Relaxed crystal structures

Y2Pd6B (P4/mmm), relaxed in r2SCAN:
{"group": "P4/mmm", "cell": {"a": 4.279, "c": 8.025}, "sites": [["Y", "2g", 0, 0, 0.2586], ["Pd", "2f", 0, 0.5, 0], ["Pd", "2h", 0.5, 0.5, 0.261], ["Pd", "2e", 0, 0.5, 0.5], ["B", "1c", 0.5, 0.5, 0]]}

Y2Pd6B (R-3m), relaxed in PBEsol:
{"group": "R-3m", "cell": {"a": 5.95, "c": 13.892}, "sites": [["Y", "6c", 0, 0, 0.2469], ["Pd", "18h", 0.1603, 0.8397, 0.583], ["B", "3a", 0, 0, 0]]}

CaYPd6B (F-43m), relaxed in r2SCAN:
{"group": "F-43m", "cell": {"a": 8.315}, "sites": [["Ca", "4a", 0, 0, 0], ["Y", "4b", 0.5, 0.5, 0.5], ["Pd", "24g", 0.506, 0.25, 0.25], ["B", "4c", 0.25, 0.25, 0.25]]}

CaYPd6B (R-3m), relaxed in r2SCAN:
{"group": "R-3m", "cell": {"a": 5.885, "c": 28.742}, "sites": [["Ca", "6c", 0, 0, 0.1254], ["Y", "6c", 0, 0, 0.3754], ["Pd", "18h", 0.8305, 0.1695, 0.2929], ["Pd", "18h", 0.1718, 0.8282, 0.2076], ["B", "6c", 0, 0, 0.2486]]}
